Relaxed structures: Fm-3m Au(100) on Cmc21 Y3GaO6(110)

9 cells of Au(100) on 2 of Y3GaO6(110), with [02-1] along [1-12]; the film is strained by +4.2% and −3.7% in the plane and −0.1% along its normal. The learned potential PET-MAD placed the film on the substrate, for up to three pairs of terminations. DFT then relaxed up to 6 Å on each side of the interface, with the rest of the substrate held and the rest of the film rigid, and the same atoms of each slab alone.

The interface (Au54Ga12O72Y36), relaxed in r2SCAN+rVV10:
174
Lattice="5.3959 7.0733 0 -5.3959 7.0733 0 0 0 46.08" pbc="T T F"
O -3.883 6.768 6.913
O 1.513 6.768 6.913
O 1.373 2.819 7.156
Y -3.14 4.748 7.194
Y 2.256 4.748 7.194
O 1.373 9.892 7.156
Ga -3.191 8.328 7.645
Ga 2.205 8.328 7.645
O -1.404 8.451 7.975
O 3.992 8.451 7.975
O -1.466 4.736 8.458
O -1.466 11.809 8.458
Y -0.22 6.663 8.57
Y -0.22 13.736 8.57
O 1.176 4.93 9.017
O 1.176 12.003 9.017
Y -0.043 3.001 9.103
Y -0.043 10.075 9.103
O -4.128 8.162 9.334
O 1.268 8.162 9.334
O -1.402 6.801 10.467
O 3.993 6.801 10.467
Y -2.706 4.803 10.631
Y 2.69 4.803 10.631
O -1.479 2.923 10.84
O -1.479 9.997 10.84
O 1.214 3.186 11.14
O 1.214 10.259 11.14
Y -2.96 8.413 11.241
Y 2.436 8.413 11.241
O -4 6.394 11.856
O 1.395 6.394 11.856
Ga -0.419 6.576 12.017
Ga 4.977 6.576 12.017
O -1.387 5.096 12.621
O -1.387 12.169 12.621
Y -0.25 3.146 12.745
Y -0.25 10.22 12.745
O -1.195 7.91 13.081
O 4.201 7.91 13.081
O -3.893 8.586 13.62
O 1.503 8.586 13.62
Y -2.948 6.276 13.956
Y 2.447 6.276 13.956
O 1.31 4.327 14.08
O 1.31 11.4 14.08
Ga -3.117 9.92 14.684
Ga 2.279 9.92 14.684
O -1.296 3.04 14.838
O -1.296 10.113 14.838
Y -0.25 1.023 15.408
Y -0.25 8.097 15.408
O -1.478 6.235 15.576
O 3.918 6.235 15.576
O -4.176 6.527 15.808
O 1.22 6.527 15.808
Y 0 4.613 16.092
Y 0 11.686 16.092
O 1.31 2.587 16.261
O 1.31 9.661 16.261
O -1.387 8.41 17.335
O 4.008 8.41 17.335
Y -2.698 6.385 17.505
Y 2.698 6.385 17.505
O -1.478 4.471 17.788
O -1.478 11.544 17.788
O 1.22 4.762 18.021
O 1.22 11.836 18.021
Y -2.948 9.974 18.189
Y 2.447 9.974 18.189
O -3.994 7.958 18.759
O 1.402 7.958 18.759
Ga -0.419 1.077 18.913
Ga -0.419 8.151 18.913
O -1.387 6.67 19.517
O 4.008 6.67 19.517
Y -0.25 4.721 19.641
Y -0.25 11.794 19.641
O -1.195 2.412 19.977
O -1.195 9.485 19.977
O 1.503 3.087 20.515
O 1.503 10.16 20.515
Y -2.948 7.851 20.852
Y 2.447 7.851 20.852
O -4.085 5.902 20.976
O 1.31 5.902 20.976
Ga -3.113 4.425 21.555
Ga 2.281 4.425 21.556
O -1.3 4.605 21.74
O -1.3 11.685 21.731
Y -0.252 2.581 22.33
Y -0.253 9.659 22.321
O -1.478 7.812 22.46
O 3.913 7.812 22.464
O -4.174 8.075 22.739
O 1.223 8.08 22.741
Y -0.004 6.192 22.98
Y -0.003 13.261 22.977
O 1.305 4.179 23.119
O 1.319 11.255 23.123
O -1.404 9.945 24.22
O -1.389 2.838 24.259
Y -2.717 7.982 24.469
Y 2.667 7.985 24.466
O -1.507 6.065 24.606
O 3.878 6.056 24.6
Y -2.889 4.37 25.008
Y 2.47 4.36 25.012
O -4.173 6.26 25.061
O 1.225 6.275 25.055
O 1.359 2.507 25.624
O 1.36 9.621 25.613
Ga -0.425 2.638 25.901
Ga -0.431 9.741 25.859
O -1.287 8.207 26.362
O 4.093 8.179 26.429
Y -0.38 13.305 26.434
Y -0.357 6.294 26.461
O -1.116 4.2 26.642
O -1.215 11.242 26.645
Au 1.158 2.05 28.824
Au 1.718 6.083 28.842
Au -1.906 10.81 28.834
Au -0.636 4.344 28.909
Au -2.499 6.831 28.934
Au 4.018 7.772 28.91
Au -0.098 8.379 28.929
Au 2.208 9.988 28.885
Au 0.641 12.321 29.032
Au 1.455 4.067 30.861
Au 3.825 5.69 30.876
Au -0.37 6.388 30.907
Au -4.609 7.287 30.943
Au 2.004 8.028 30.942
Au -2.181 8.847 30.892
Au -0.965 2.525 30.983
Au -2.716 4.82 30.966
Au 0.192 10.358 30.961
Au 1.14 2.135 33.002
Au -0.651 4.483 33.008
Au 1.732 6.037 32.966
Au -2.484 6.857 32.959
Au 4.114 7.614 32.997
Au -0.084 8.378 32.983
Au 2.31 9.975 33.015
Au -1.874 10.79 32.976
Au 0.536 12.346 32.976
Au -0.973 2.514 35.029
Au 1.425 4.086 35.029
Au -2.771 4.872 35.029
Au 3.823 5.658 35.029
Au -0.373 6.444 35.029
Au -4.57 7.23 35.029
Au 2.025 8.016 35.029
Au -2.172 8.802 35.029
Au 0.226 10.374 35.029
Au 1.121 2.117 37.094
Au -0.678 4.475 37.094
Au 1.72 6.047 37.094
Au -2.477 6.833 37.094
Au 4.118 7.619 37.094
Au -0.078 8.405 37.094
Au 2.32 9.977 37.094
Au -1.877 10.762 37.094
Au 0.521 12.334 37.094
Au -0.977 2.51 39.131
Au 1.421 4.082 39.131
Au -2.776 4.868 39.131
Au 3.819 5.653 39.131
Au -0.378 6.439 39.131
Au -4.575 7.225 39.131
Au 2.02 8.011 39.131
Au -2.176 8.797 39.131
Au 0.222 10.369 39.131

The strained slab of Fm-3m Au(100) alone (Au54), relaxed in r2SCAN+rVV10:
54
Lattice="5.3959 7.0733 0 -5.3959 7.0733 0 0 0 24" pbc="T T F"
Au 1.119 2.108 6.931
Au -0.679 4.466 6.931
Au 1.719 6.038 6.931
Au -2.478 6.824 6.931
Au 4.117 7.609 6.931
Au -0.08 8.395 6.931
Au 2.318 9.967 6.931
Au -1.878 10.753 6.931
Au 0.52 12.325 6.931
Au -0.979 2.501 8.934
Au 1.419 4.073 8.934
Au -2.778 4.859 8.934
Au 3.817 5.645 8.934
Au -0.38 6.431 8.934
Au -4.577 7.217 8.934
Au 2.018 8.003 8.934
Au -2.178 8.788 8.934
Au 0.22 10.36 8.934
Au 1.119 2.108 10.989
Au -0.679 4.466 10.989
Au 1.719 6.038 10.989
Au -2.478 6.824 10.989
Au 4.117 7.61 10.989
Au -0.08 8.395 10.989
Au 2.318 9.967 10.989
Au -1.878 10.753 10.989
Au 0.52 12.325 10.989
Au -0.977 2.501 13.027
Au 1.421 4.073 13.027
Au -2.776 4.858 13.027
Au 3.819 5.644 13.027
Au -0.378 6.43 13.027
Au -4.575 7.216 13.027
Au 2.02 8.002 13.027
Au -2.176 8.788 13.027
Au 0.222 10.36 13.027
Au 1.116 2.104 15.093
Au -0.683 4.461 15.093
Au 1.716 6.033 15.093
Au -2.481 6.819 15.093
Au 4.114 7.605 15.093
Au -0.083 8.391 15.093
Au 2.315 9.963 15.093
Au -1.882 10.749 15.093
Au 0.517 12.321 15.093
Au -0.982 2.496 17.13
Au 1.416 4.068 17.13
Au -2.781 4.854 17.13
Au 3.814 5.64 17.13
Au -0.382 6.426 17.13
Au -4.579 7.212 17.13
Au 2.016 7.998 17.13
Au -2.181 8.784 17.13
Au 0.217 10.355 17.13
